Relaxed point defects in BiSbSeS2 (Pnma)

Each is one defect in a periodic cell, named by the atoms that it adds and removes. Nearby atoms may have rearranged, and its site needn't be the most stable one. Unless it was free, the lattice is the bulk crystal's, which may come from another functional.

One S vacancy (Bi12S23Sb12Se12, charge +2), loosely relaxed in r2SCAN+rVV10:
59
Lattice="0 0 11.3052 11.6843 0 0 0 11.9197 0" pbc="T T T"
Sb 1.668 3.008 0.425
Sb 1.703 6.968 0.438
Sb 1.664 10.922 0.421
Se 7.32 2.857 0.835
Se 7.351 6.933 0.753
Se 7.304 10.998 0.811
S 11.104 2.981 1.421
S 11.115 6.96 1.413
S 11.098 10.927 1.418
Bi 5.553 0.977 1.711
Bi 5.862 4.922 1.993
Bi 5.846 8.95 1.981
S 2.376 0.993 2.069
S 2.372 4.968 2.082
S 2.375 8.942 2.08
S 8.156 4.998 3.543
S 8.152 8.878 3.525
Bi 0.218 1.013 3.726
Bi 0.171 4.986 3.678
Bi 0.173 8.959 3.683
S 5.29 2.951 4.261
S 5.272 6.952 4.281
S 5.29 10.954 4.253
Se 1.571 3.016 5.037
Se 1.541 6.976 5.038
Se 1.571 10.938 5.036
Sb 7.618 6.938 5.1
Sb 7.485 3.206 5.324
Sb 7.496 10.666 5.29
Sb 4.19 1.019 6.13
Sb 4.137 5.006 6.064
Sb 4.14 8.958 6.062
Se 10.113 0.966 6.242
Se 10.148 4.933 6.29
Se 10.145 8.917 6.287
S 6.52 4.88 6.956
S 6.524 9.039 6.952
S 6.464 1.006 7.107
Bi 11.512 2.933 7.602
Bi 11.517 6.929 7.644
Bi 11.503 10.927 7.607
S 3.713 6.965 7.715
S 3.591 3.021 7.765
S 3.588 10.904 7.758
S 9.28 2.973 9.213
S 9.309 6.948 9.229
S 9.278 10.923 9.215
Bi 5.818 2.993 9.278
Bi 5.821 10.929 9.275
Bi 5.882 6.962 9.518
S 0.543 0.986 9.895
S 0.544 4.957 9.9
S 0.547 8.938 9.904
Se 4.282 1.013 10.503
Se 4.369 4.999 10.63
Se 4.369 8.948 10.625
Sb 9.95 0.973 10.848
Sb 9.96 4.943 10.869
Sb 9.965 8.922 10.88

One S vacancy (Bi12S23Sb12Se12, charge -2), relaxed in r2SCAN+rVV10:
59
Lattice="0 0 11.3052 11.6843 0 0 0 11.9197 0" pbc="T T T"
Sb 1.702 3.025 0.382
Sb 1.667 6.974 0.423
Sb 1.743 10.962 0.412
Se 7.466 3.132 0.534
Se 7.321 6.968 0.645
Se 7.507 10.865 0.677
S 11.086 2.975 1.346
S 11.102 10.894 1.315
S 11.083 6.951 1.405
Bi 5.919 4.936 1.846
Bi 5.954 9.006 1.897
S 2.326 0.974 2.061
S 2.31 4.957 2.073
S 2.317 8.94 2.08
Bi 6.793 1.041 2.689
S 8.171 5.133 3.522
Bi 0.14 1.004 3.612
Bi 0.089 8.935 3.641
S 8.123 8.909 3.584
Bi 0.088 4.988 3.654
S 5.331 2.907 4.251
S 5.181 7.017 4.337
S 5.111 10.801 4.417
Sb 7.722 3.045 4.843
Se 1.526 2.981 4.926
Se 1.514 10.94 4.945
Se 1.5 6.965 4.96
Sb 7.508 10.983 5.011
Sb 7.444 7.013 5.286
Sb 4.123 9.003 6.097
Sb 4.143 1.013 6.229
Sb 4.101 4.992 6.224
Se 10.154 0.931 6.267
Se 10.17 4.908 6.291
Se 10.162 8.895 6.297
S 6.409 0.976 7.136
S 6.378 4.998 7.137
S 6.321 8.889 7.178
Bi 11.602 2.936 7.555
Bi 11.547 6.92 7.65
Bi 11.595 10.881 7.558
S 3.441 2.99 7.819
S 3.384 6.816 7.828
S 3.463 10.992 7.843
S 9.358 2.943 9.136
S 9.354 10.904 9.145
S 9.293 6.914 9.158
Bi 5.679 6.95 9.257
Bi 5.733 2.955 9.392
Bi 5.711 11.02 9.396
S 0.589 0.966 9.871
S 0.578 4.924 9.877
S 0.561 8.898 9.858
Se 4.287 4.953 10.701
Se 4.304 8.979 10.661
Sb 9.982 0.937 10.789
Se 4.427 1.034 10.833
Sb 9.908 4.863 10.814
Sb 9.937 8.944 10.818

One S vacancy (Bi12S23Sb12Se12, charge -1, atomic moments summing to 0.5 μB), relaxed in r2SCAN+rVV10:
59
Lattice="0 0 11.3052 11.6843 0 0 0 11.9197 0" pbc="T T T"
Sb 1.714 3 0.396
Sb 1.689 6.97 0.415
Sb 1.73 10.957 0.404
Se 7.422 3.002 0.705
Se 7.365 6.94 0.655
Se 7.457 10.899 0.738
S 11.105 2.981 1.349
S 11.108 10.895 1.332
S 11.102 6.949 1.385
Bi 5.926 4.95 1.913
Bi 5.948 8.954 1.931
S 2.333 0.982 2.063
S 2.338 4.958 2.069
S 2.34 8.93 2.067
Bi 6.464 1.023 2.547
Bi 0.148 0.998 3.625
S 8.134 5.042 3.556
Bi 0.118 8.94 3.645
S 8.146 8.872 3.575
Bi 0.117 4.981 3.651
S 5.182 3.03 4.257
S 5.205 6.978 4.328
S 5.176 10.882 4.287
Se 1.523 2.983 4.955
Sb 7.536 2.98 4.958
Se 1.519 6.964 4.97
Se 1.526 10.943 4.953
Sb 7.52 10.934 5.016
Sb 7.482 6.961 5.264
Sb 4.127 1.012 6.216
Sb 4.129 5.021 6.178
Sb 4.143 8.974 6.17
Se 10.122 0.942 6.251
Se 10.142 4.913 6.277
Se 10.156 8.902 6.285
S 6.429 0.997 7.042
S 6.405 4.981 7.103
S 6.412 8.95 7.111
Bi 11.541 2.933 7.556
Bi 11.528 6.912 7.624
Bi 11.562 10.899 7.557
S 3.484 2.99 7.804
S 3.477 6.967 7.812
S 3.511 10.964 7.837
S 9.319 2.949 9.168
S 9.299 6.922 9.169
S 9.335 10.91 9.165
Bi 5.785 6.973 9.283
Bi 5.726 2.949 9.381
Bi 5.766 11.018 9.43
S 0.577 0.974 9.88
S 0.563 4.931 9.872
S 0.562 8.908 9.857
Se 4.342 4.997 10.644
Se 4.36 8.983 10.657
Sb 9.971 0.947 10.806
Se 4.389 1.028 10.785
Sb 9.946 4.891 10.829
Sb 9.958 8.93 10.826

One Se vacancy (Bi12S24Sb12Se11, charge +2), loosely relaxed in r2SCAN+rVV10:
59
Lattice="0 0 11.3052 11.6843 0 0 0 11.9197 0" pbc="T T T"
Sb 1.763 2.998 0.424
Sb 1.735 6.996 0.408
Sb 1.738 10.935 0.414
Se 7.317 6.884 0.743
Se 7.314 10.921 0.758
S 11.198 2.983 1.423
S 11.155 6.949 1.393
S 11.152 10.947 1.388
Bi 5.843 8.909 1.869
S 2.431 0.987 2.086
S 2.428 4.978 2.085
S 2.379 8.951 2.075
Bi 5.78 0.849 2.257
Bi 5.761 5.073 2.259
S 8.129 1.112 3.417
S 8.13 4.839 3.419
S 8.123 8.914 3.494
Bi 0.191 1.017 3.678
Bi 0.191 4.979 3.674
Bi 0.152 8.958 3.673
S 5.215 6.895 4.156
S 5.219 10.957 4.157
S 5.186 2.974 4.294
Se 1.539 6.988 5.011
Se 1.536 10.941 5.018
Se 1.533 3.002 5.065
Sb 7.535 2.967 5.135
Sb 7.557 6.973 5.122
Sb 7.543 10.845 5.137
Se 10.085 0.941 6.246
Sb 4.106 0.973 6.15
Sb 4.104 5.029 6.152
Se 10.09 4.967 6.251
Se 10.115 8.913 6.285
Sb 4.038 8.97 6.268
S 6.475 8.936 6.809
S 6.417 0.944 7.009
S 6.416 5.019 7
Bi 11.402 2.957 7.594
Bi 11.517 6.925 7.593
Bi 11.508 10.917 7.594
S 3.551 2.983 7.772
S 3.554 7.005 7.832
S 3.551 10.903 7.844
Bi 5.829 2.996 9.054
S 9.319 6.938 9.245
S 9.314 10.933 9.249
S 9.214 2.981 9.271
Bi 5.896 10.97 9.444
Bi 5.891 6.941 9.454
S 0.547 1.002 9.889
S 0.554 4.951 9.887
S 0.575 8.932 9.903
Se 4.532 4.906 10.638
Se 4.364 8.966 10.608
Se 4.575 1.103 10.656
Sb 9.986 0.959 10.897
Sb 9.986 4.963 10.884
Sb 9.993 8.918 10.894

One Se vacancy (Bi12S24Sb12Se11, charge +1, atomic moments summing to 0.6 μB), relaxed in r2SCAN+rVV10:
59
Lattice="0 0 11.3052 11.6843 0 0 0 11.9197 0" pbc="T T T"
Sb 1.745 2.999 0.44
Sb 1.727 6.985 0.427
Sb 1.739 10.939 0.433
Se 7.306 6.858 0.731
Se 7.313 10.947 0.735
S 11.167 2.984 1.422
S 11.141 6.948 1.409
S 11.148 10.948 1.403
Bi 5.87 8.917 1.905
S 2.416 1.012 2.095
Bi 5.82 1.045 2.073
Bi 5.823 4.864 2.092
S 2.41 4.957 2.098
S 2.368 8.947 2.091
S 8.144 1.1 3.438
S 8.143 4.846 3.446
S 8.142 8.917 3.509
Bi 0.171 1.021 3.691
Bi 0.17 4.977 3.679
Bi 0.136 8.961 3.681
S 5.23 6.861 4.181
S 5.235 11.008 4.184
S 5.196 2.975 4.354
Se 1.534 6.986 5.003
Se 1.536 10.944 5.01
Se 1.538 3.006 5.06
Sb 7.562 2.957 5.129
Sb 7.532 6.955 5.123
Sb 7.528 10.878 5.122
Sb 4.13 0.962 6.116
Sb 4.132 5.038 6.125
Sb 4.106 8.953 6.201
Se 10.117 0.945 6.28
Se 10.116 4.963 6.286
Se 10.139 8.915 6.299
S 6.49 8.938 6.892
S 6.42 5.007 7.045
S 6.416 0.957 7.052
Bi 11.454 2.958 7.61
Bi 11.544 6.933 7.604
Bi 11.54 10.908 7.608
S 3.549 2.983 7.765
S 3.547 7.014 7.805
S 3.548 10.885 7.807
Bi 5.779 2.995 9.093
S 9.33 6.949 9.239
S 9.327 10.926 9.237
S 9.244 2.979 9.269
Bi 5.847 6.951 9.422
Bi 5.842 10.949 9.399
S 0.548 0.992 9.904
S 0.552 4.963 9.901
S 0.578 8.936 9.927
Se 4.472 1.063 10.63
Se 4.439 4.944 10.616
Se 4.351 8.961 10.637
Sb 9.976 0.959 10.892
Sb 9.979 4.97 10.888
Sb 9.978 8.925 10.888

One Bi vacancy (Bi11S24Sb12Se12, charge -3), relaxed in r2SCAN+rVV10:
59
Lattice="0 0 11.3052 11.6843 0 0 0 11.9197 0" pbc="T T T"
Sb 1.632 6.965 0.432
Sb 1.699 2.989 0.465
Se 7.494 3.076 0.498
Se 7.495 10.779 0.487
Sb 1.707 10.958 0.467
Se 7.323 6.928 0.695
S 11.057 2.991 1.362
S 11.073 6.957 1.449
S 11.068 10.916 1.361
Bi 6.02 4.836 1.897
Bi 6.024 9.042 1.903
S 2.241 1.004 2.113
S 2.305 4.958 2.108
S 2.312 8.958 2.104
S 8.157 0.998 3.526
S 8.201 4.905 3.568
S 8.202 8.986 3.562
Bi 11.661 1.024 3.688
Bi 0.078 5.018 3.684
Bi 0.09 8.948 3.677
S 5.282 6.961 4.242
S 5.265 2.987 4.346
S 5.272 10.932 4.334
Se 1.49 2.987 4.936
Se 1.496 10.99 4.933
Se 1.507 6.984 4.991
Sb 7.594 11.019 5.146
Sb 7.594 2.871 5.155
Sb 7.51 6.936 5.228
Sb 4.188 1.005 6.088
Sb 4.187 4.904 6.055
Sb 4.186 9.022 6.067
Se 10.199 4.915 6.343
Se 10.208 8.936 6.341
Se 10.252 0.967 6.39
S 6.453 0.988 7.073
S 6.429 5.024 7.083
S 6.43 8.89 7.086
Bi 0.013 2.991 7.63
Bi 0.023 10.868 7.624
S 3.506 2.993 7.724
Bi 11.541 6.929 7.735
S 3.475 6.968 7.741
S 3.501 10.936 7.732
S 9.407 2.964 9.147
S 9.409 10.928 9.141
Bi 5.647 6.965 9.246
S 9.252 6.951 9.169
Bi 5.749 2.96 9.462
Bi 5.749 10.961 9.455
S 0.598 0.992 9.92
S 0.558 4.986 9.91
S 0.564 8.911 9.896
Se 4.282 4.959 10.672
Se 4.287 8.979 10.672
Se 4.413 1.005 10.795
Sb 9.972 0.974 10.824
Sb 9.856 9.007 10.844
Sb 9.845 4.867 10.856

One Bi vacancy (Bi11S24Sb12Se12, charge -2, atomic moments summing to 0.7 μB), loosely relaxed in r2SCAN+rVV10:
59
Lattice="0 0 11.3052 11.6843 0 0 0 11.9197 0" pbc="T T T"
Sb 1.636 6.963 0.431
Sb 1.7 2.993 0.465
Se 7.457 3.065 0.527
Se 7.468 10.792 0.496
Sb 1.706 10.955 0.474
Se 7.315 6.933 0.701
S 11.061 2.995 1.357
S 11.072 6.954 1.443
S 11.069 10.908 1.361
Bi 5.987 4.859 1.919
Bi 5.993 9.04 1.908
S 2.255 1.004 2.108
S 2.307 4.947 2.104
S 2.314 8.962 2.102
S 8.145 1.002 3.511
S 8.188 4.914 3.564
S 8.188 8.986 3.554
Bi 11.677 1.019 3.681
Bi 0.08 5.01 3.694
Bi 0.095 8.945 3.685
S 5.267 6.959 4.266
S 5.258 10.931 4.335
S 5.258 3.006 4.352
Se 1.493 2.978 4.949
Se 1.497 10.989 4.945
Se 1.519 6.973 4.988
Sb 7.59 2.884 5.149
Sb 7.581 11.02 5.135
Sb 7.521 6.943 5.212
Sb 4.183 1.006 6.089
Sb 4.205 4.913 6.08
Sb 4.185 9.021 6.082
Se 10.189 4.918 6.339
Se 10.198 8.922 6.331
Se 10.24 0.957 6.377
S 6.448 0.989 7.073
S 6.457 5.027 7.08
S 6.437 8.9 7.081
Bi 11.678 2.976 7.619
Bi 0.007 10.867 7.615
S 3.513 2.984 7.744
Bi 11.548 6.926 7.712
S 3.479 6.972 7.749
S 3.498 10.956 7.752
S 9.39 2.962 9.147
S 9.402 10.914 9.147
S 9.269 6.943 9.184
Bi 5.657 6.971 9.259
Bi 5.803 3.014 9.423
Bi 5.781 10.923 9.4
S 0.596 0.986 9.897
S 0.535 4.986 9.93
S 0.549 8.899 9.916
Se 4.288 4.962 10.664
Se 4.286 8.986 10.662
Se 4.501 1.02 10.786
Sb 9.982 0.966 10.819
Sb 9.863 8.994 10.849
Sb 9.847 4.858 10.854

One Sb vacancy (Bi12S24Sb11Se12, charge -3), loosely relaxed in r2SCAN+rVV10:
59
Lattice="0 0 11.3052 11.6843 0 0 0 11.9197 0" pbc="T T T"
Sb 1.743 3.01 0.516
Sb 1.715 6.986 0.484
Sb 1.713 10.955 0.484
Se 7.474 2.96 0.644
Se 7.342 6.946 0.573
Se 7.346 10.886 0.576
S 11.091 2.991 1.383
S 11.091 6.952 1.399
S 11.091 10.947 1.403
Bi 5.945 8.92 1.871
Bi 6.182 0.999 2.101
Bi 6.175 4.928 2.116
S 2.287 8.952 2.147
S 2.293 1.005 2.154
S 2.299 4.975 2.157
S 8.351 0.838 3.553
S 8.339 5.081 3.574
S 8.191 8.924 3.552
Bi 11.667 1.012 3.677
Bi 11.677 4.999 3.682
Bi 0.019 8.963 3.693
S 5.306 6.902 4.212
S 5.314 10.977 4.216
S 5.262 2.986 4.364
Se 1.464 10.961 4.947
Se 1.433 3.007 4.969
Se 1.465 6.982 4.952
Sb 7.602 6.871 5.133
Sb 7.616 10.968 5.114
Sb 4.288 1.136 5.929
Sb 4.277 4.828 5.906
Sb 4.046 8.957 6.227
Se 10.164 0.965 6.366
Se 10.164 4.938 6.365
Se 10.191 8.91 6.362
S 6.41 0.97 7.142
S 6.395 5.011 7.134
S 6.324 8.936 7.12
Bi 11.619 2.959 7.603
Bi 11.638 6.911 7.628
Bi 11.641 10.918 7.614
S 3.518 2.986 7.663
S 3.354 7.026 7.749
S 3.371 10.883 7.758
S 9.376 2.973 9.19
Bi 5.572 6.924 9.225
S 9.372 6.957 9.185
S 9.376 10.908 9.182
Bi 5.602 10.977 9.228
Bi 5.676 2.992 9.28
S 0.601 0.989 9.914
S 0.604 4.964 9.92
S 0.594 8.933 9.948
Se 4.31 1.047 10.694
Se 4.305 4.947 10.702
Se 4.247 8.97 10.717
Sb 9.988 0.961 10.83
Sb 9.99 4.93 10.839
Sb 9.965 8.906 10.835

One interstitial S atom (Bi12S25Sb12Se12, charge -2), loosely relaxed in r2SCAN+rVV10:
61
Lattice="0 0 11.3052 11.6843 0 0 0 11.9197 0" pbc="T T T"
Sb 1.98 3.007 0.333
Sb 1.731 10.961 0.447
Sb 1.715 6.94 0.457
Se 7.353 6.97 0.622
Se 7.338 10.876 0.62
Se 7.313 2.959 0.748
S 11.347 2.936 1.049
S 11.097 6.931 1.326
S 11.109 10.939 1.322
Bi 5.893 8.929 1.875
S 2.406 1.025 2.045
Bi 5.846 0.972 2.022
Bi 5.876 4.973 2.003
S 2.361 4.919 2.054
S 2.35 8.937 2.083
S 9.727 2.977 3.315
S 8.012 0.617 3.614
S 8.033 5.351 3.641
S 8.043 8.939 3.611
Bi 11.673 1.065 3.682
Bi 11.614 4.943 3.735
Bi 0.131 8.959 3.733
S 5.405 2.98 4.06
S 5.089 7.064 4.398
S 5.089 10.835 4.396
Se 1.518 3.019 4.928
Sb 7.823 2.985 4.953
Se 1.558 7.031 5.011
Se 1.548 10.904 5
Sb 7.403 7.072 5.308
Sb 7.398 10.821 5.283
Sb 3.979 8.958 6.114
Sb 4.12 1 6.208
Sb 4.131 5.013 6.193
Se 10.179 0.937 6.255
Se 10.175 4.964 6.294
Se 10.141 8.896 6.253
S 6.386 0.993 7.14
S 6.394 4.982 7.132
S 6.229 8.942 7.189
Bi 11.607 2.942 7.562
Bi 11.628 6.973 7.587
Bi 11.605 10.865 7.575
S 3.497 2.998 7.826
S 3.432 6.849 7.815
S 3.415 11.053 7.813
S 9.356 2.964 9.131
S 9.349 6.937 9.145
S 9.334 10.895 9.136
Bi 5.768 2.99 9.317
Bi 5.759 6.973 9.311
Bi 5.745 10.934 9.315
S 0.616 0.915 9.749
S 0.633 4.989 9.768
S 0.589 8.921 9.845
Se 4.37 1.017 10.649
Se 4.264 8.957 10.607
Se 4.376 5 10.656
Sb 10.058 0.981 10.797
Sb 10.07 4.903 10.798
Sb 9.972 8.905 10.777

One interstitial S atom (Bi12S25Sb12Se12, charge -1, atomic moments summing to 0.7 μB), relaxed in r2SCAN+rVV10:
61
Lattice="0 0 11.3052 11.6843 0 0 0 11.9197 0" pbc="T T T"
Sb 1.95 3.009 0.35
Sb 1.715 6.951 0.452
Sb 1.718 10.957 0.45
Se 7.348 6.966 0.627
Se 7.341 10.881 0.627
Se 7.31 2.961 0.713
S 11.327 2.957 1.116
S 11.106 6.918 1.353
S 11.111 10.952 1.37
Bi 5.884 8.927 1.882
Bi 5.868 0.974 1.987
Bi 5.892 4.971 1.99
S 2.398 1.031 2.058
S 2.373 4.926 2.061
S 2.34 8.933 2.09
S 9.566 2.956 3.318
S 8.049 0.658 3.612
S 8.062 8.938 3.6
Bi 0.049 1.066 3.679
Bi 0.015 4.922 3.715
S 8.068 5.299 3.651
Bi 0.096 8.946 3.687
S 5.37 2.977 4.101
S 5.13 7.04 4.347
S 5.132 10.863 4.367
Se 1.537 3.006 4.957
Sb 7.732 2.987 5.037
Se 1.516 6.982 4.965
Se 1.52 10.918 4.955
Sb 7.422 7.084 5.299
Sb 7.436 10.812 5.283
Sb 4.005 8.991 6.1
Sb 4.14 1.008 6.174
Sb 4.133 5.019 6.176
Se 10.178 0.928 6.263
Se 10.182 4.955 6.29
Se 10.142 8.895 6.261
S 6.397 0.98 7.129
S 6.395 5 7.124
S 6.261 8.951 7.136
Bi 11.591 2.939 7.576
Bi 11.61 6.955 7.591
Bi 11.585 10.869 7.588
S 3.509 3.002 7.804
S 3.438 6.905 7.787
S 3.446 11.005 7.784
S 9.354 2.959 9.15
S 9.349 6.946 9.155
S 9.336 10.894 9.152
Bi 5.771 2.997 9.305
Bi 5.741 6.977 9.317
Bi 5.759 10.933 9.326
S 0.61 0.926 9.788
S 0.624 4.982 9.788
S 0.585 8.925 9.873
Se 4.358 1.012 10.625
Se 4.363 5.005 10.64
Se 4.266 8.969 10.615
Sb 10.046 0.98 10.815
Sb 10.057 4.911 10.808
Sb 9.97 8.899 10.791

One interstitial Se atom (Bi12S24Sb12Se13, charge -2), relaxed in r2SCAN+rVV10:
61
Lattice="0 0 11.3052 11.6843 0 0 0 11.9197 0" pbc="T T T"
Sb 2.038 3.01 0.311
Sb 1.719 6.955 0.438
Sb 1.732 10.954 0.431
Se 7.35 6.966 0.632
Se 7.339 10.876 0.625
Se 7.27 2.961 0.735
S 11.39 2.936 0.979
S 11.109 6.911 1.33
S 11.119 10.956 1.331
Bi 5.895 8.928 1.894
S 2.43 1.038 2.03
Bi 5.832 0.96 2.033
S 2.385 4.911 2.039
Bi 5.85 4.984 2.008
S 2.347 8.941 2.074
Se 9.682 2.973 3.163
S 7.974 0.595 3.645
S 8.029 8.939 3.627
Bi 0.051 1.049 3.678
Bi 0.002 4.959 3.729
S 7.989 5.366 3.675
Bi 0.122 8.952 3.721
S 5.382 2.977 4.067
S 5.068 7.08 4.423
S 5.069 10.82 4.418
Se 1.557 3.016 4.943
Sb 7.755 2.992 4.978
Se 1.576 7.056 5.021
Se 1.561 10.879 5.002
Sb 7.383 7.084 5.334
Sb 7.376 10.808 5.308
Sb 3.961 8.962 6.128
Se 10.192 0.93 6.235
Sb 4.107 0.998 6.241
Sb 4.116 5.019 6.23
Se 10.137 8.897 6.234
Se 10.19 4.966 6.271
S 6.39 4.988 7.149
S 6.381 0.99 7.161
S 6.209 8.939 7.215
Bi 11.615 2.943 7.548
Bi 11.626 6.975 7.574
Bi 11.607 10.864 7.557
S 3.49 2.997 7.849
S 3.422 6.844 7.844
S 3.397 11.062 7.837
S 9.357 2.961 9.119
S 9.348 6.946 9.137
S 9.335 10.886 9.128
Bi 5.781 2.99 9.326
Bi 5.766 6.98 9.325
Bi 5.748 10.925 9.325
S 0.628 0.9 9.722
S 0.643 5.005 9.74
S 0.599 8.921 9.861
Se 4.265 8.956 10.621
Se 4.377 1.018 10.651
Se 4.381 5.001 10.656
Sb 10.077 0.984 10.781
Sb 10.088 4.895 10.785
Sb 9.97 8.906 10.762

One interstitial Se atom (Bi12S24Sb12Se13, charge -1, atomic moments summing to 0.7 μB), relaxed in r2SCAN+rVV10:
61
Lattice="0 0 11.3052 11.6843 0 0 0 11.9197 0" pbc="T T T"
Sb 1.99 3.008 0.319
Sb 1.715 6.963 0.432
Sb 1.72 10.944 0.432
Se 7.343 6.955 0.639
Se 7.338 10.883 0.633
Se 7.267 2.961 0.705
S 11.357 2.952 1.063
S 11.114 6.905 1.358
S 11.12 10.965 1.37
Bi 5.888 8.925 1.901
S 2.418 1.041 2.039
Bi 5.85 0.962 2.002
S 2.398 4.914 2.043
Bi 5.859 4.974 1.991
S 2.343 8.932 2.079
Se 9.532 2.987 3.23
S 8.008 0.641 3.63
S 8.058 8.936 3.61
Bi 0.112 1.054 3.672
Bi 0.086 4.943 3.716
S 8.024 5.305 3.673
Bi 0.1 8.947 3.677
S 5.331 2.973 4.109
S 5.124 7.048 4.372
S 5.119 10.852 4.383
Se 1.576 3.005 4.969
Se 1.549 7.013 4.977
Se 1.54 10.906 4.954
Sb 7.648 2.99 5.081
Sb 7.419 7.098 5.323
Sb 7.425 10.805 5.294
Sb 3.997 8.987 6.111
Se 10.189 0.929 6.247
Sb 4.123 1 6.203
Sb 4.12 5.027 6.202
Se 10.142 8.892 6.242
Se 10.198 4.963 6.273
S 6.39 0.981 7.141
S 6.391 4.996 7.135
S 6.253 8.946 7.153
Bi 11.6 2.941 7.561
Bi 11.613 6.959 7.579
Bi 11.582 10.868 7.572
S 3.496 3 7.819
S 3.437 6.904 7.809
S 3.436 11.002 7.804
S 9.353 2.961 9.135
S 9.35 6.952 9.15
S 9.34 10.884 9.147
Bi 5.767 2.994 9.312
Bi 5.755 6.982 9.327
Bi 5.763 10.925 9.337
S 0.616 0.91 9.766
S 0.629 4.992 9.771
S 0.591 8.927 9.892
Se 4.36 1.003 10.626
Se 4.363 5.012 10.635
Se 4.271 8.965 10.627
Sb 10.057 0.988 10.801
Sb 10.065 4.904 10.797
Sb 9.965 8.899 10.786

One interstitial Bi atom (Bi13S24Sb12Se12, charge +5), relaxed in r2SCAN+rVV10:
61
Lattice="0 0 11.3052 11.6843 0 0 0 11.9197 0" pbc="T T T"
Sb 1.809 7.036 0.444
Sb 1.7 3.003 0.452
Sb 1.763 10.896 0.547
Se 7.354 2.952 0.58
Se 7.291 10.88 0.617
Se 7.427 6.96 0.726
Bi 9.374 0.903 1.119
S 11.179 6.924 1.424
S 11.148 3.009 1.545
S 11.19 10.839 1.637
Bi 5.87 0.987 2
S 2.361 4.895 2.104
Bi 6.052 4.973 2.065
Bi 5.928 8.885 2.065
S 2.423 8.965 2.131
S 2.456 0.994 2.153
S 8.33 0.969 3.5
Bi 0.154 4.983 3.508
S 8.303 4.965 3.623
S 8.211 8.909 3.579
Bi 0.357 0.983 3.694
Bi 0.121 8.864 3.824
S 5.31 2.941 4.227
S 5.311 6.924 4.227
S 5.324 10.977 4.27
Se 1.623 3.046 4.993
Se 1.523 6.849 5.072
Se 1.581 10.872 5.073
Sb 7.604 6.946 5.211
Sb 7.517 3.127 5.293
Sb 7.577 10.734 5.281
Sb 4.222 0.951 6.07
Sb 4.135 5.055 6.051
Sb 4.141 8.935 6.113
Se 10.253 8.81 6.296
Se 10.303 1.007 6.634
Se 10.163 4.775 6.785
S 6.443 4.914 6.975
S 6.481 8.975 6.981
S 6.448 1.01 7.122
Bi 0.583 2.961 7.627
Bi 0.094 10.749 7.601
S 3.484 3.025 7.724
S 3.509 10.883 7.738
Bi 0.044 6.966 7.753
S 3.626 6.957 7.753
S 9.241 3.866 8.623
S 9.293 10.514 8.996
Sb 9.566 1.085 9.183
S 9.426 7.101 9.284
Bi 5.707 10.956 9.27
Bi 5.653 2.984 9.351
Bi 5.814 6.945 9.492
S 0.282 1.012 9.802
S 0.674 4.971 9.944
S 0.664 8.939 10.03
Se 4.286 0.993 10.676
Se 4.396 8.945 10.686
Se 4.358 5.011 10.759
Sb 10.038 5.175 10.822
Sb 10.009 8.963 10.938

One interstitial Bi atom (Bi13S24Sb12Se12, charge +3), loosely relaxed in r2SCAN+rVV10:
61
Lattice="0 0 11.3052 11.6843 0 0 0 11.9197 0" pbc="T T T"
Sb 1.74 6.951 0.31
Sb 1.74 3.057 0.375
Sb 1.739 10.855 0.384
Se 7.282 2.845 0.757
Se 7.379 6.923 0.788
Se 7.276 10.989 0.764
S 11.075 6.934 1.228
S 11.155 3.075 1.407
S 11.15 10.777 1.41
Bi 9.256 0.948 1.684
S 2.428 0.967 2.013
Bi 5.579 0.974 2.014
S 2.339 4.992 2.017
S 2.346 8.885 2.019
Bi 5.955 4.968 2.158
Bi 5.94 8.874 2.166
Bi 0.125 5.002 3.645
S 8.17 8.958 3.65
Bi 0.364 1.003 3.738
S 8.179 4.922 3.651
Bi 0.142 8.912 3.657
S 7.744 0.983 3.875
S 5.274 6.937 4.276
S 5.189 3.053 4.42
S 5.186 10.843 4.418
Se 1.644 3.078 4.937
Se 1.604 6.952 4.946
Se 1.642 10.856 4.946
Sb 7.566 6.94 5.252
Sb 7.458 3.112 5.439
Sb 7.457 10.773 5.428
Se 10.271 0.95 6.162
Sb 4.129 1.012 6.151
Sb 4.081 5.021 6.224
Se 10.215 4.96 6.242
Sb 4.081 8.922 6.229
Se 10.211 8.853 6.244
S 6.381 0.993 7.146
S 6.402 5.012 7.121
S 6.404 8.88 7.118
Bi 11.669 2.965 7.452
Bi 11.664 6.917 7.54
Bi 11.657 10.866 7.461
S 3.495 3.01 7.816
S 3.494 10.906 7.817
S 3.503 6.957 7.91
S 9.257 2.989 8.912
S 9.249 10.877 8.912
S 9.359 6.921 9.143
Bi 5.715 3.001 9.319
Bi 5.718 10.945 9.31
Bi 5.761 6.972 9.516
S 0.655 0.968 9.661
S 0.579 8.944 9.843
S 0.588 4.91 9.85
Sb 9.978 0.97 10.088
Se 4.292 1.013 10.63
Se 4.379 4.959 10.768
Sb 9.996 5.013 10.803
Sb 9.99 8.824 10.793
Se 4.39 8.999 10.767
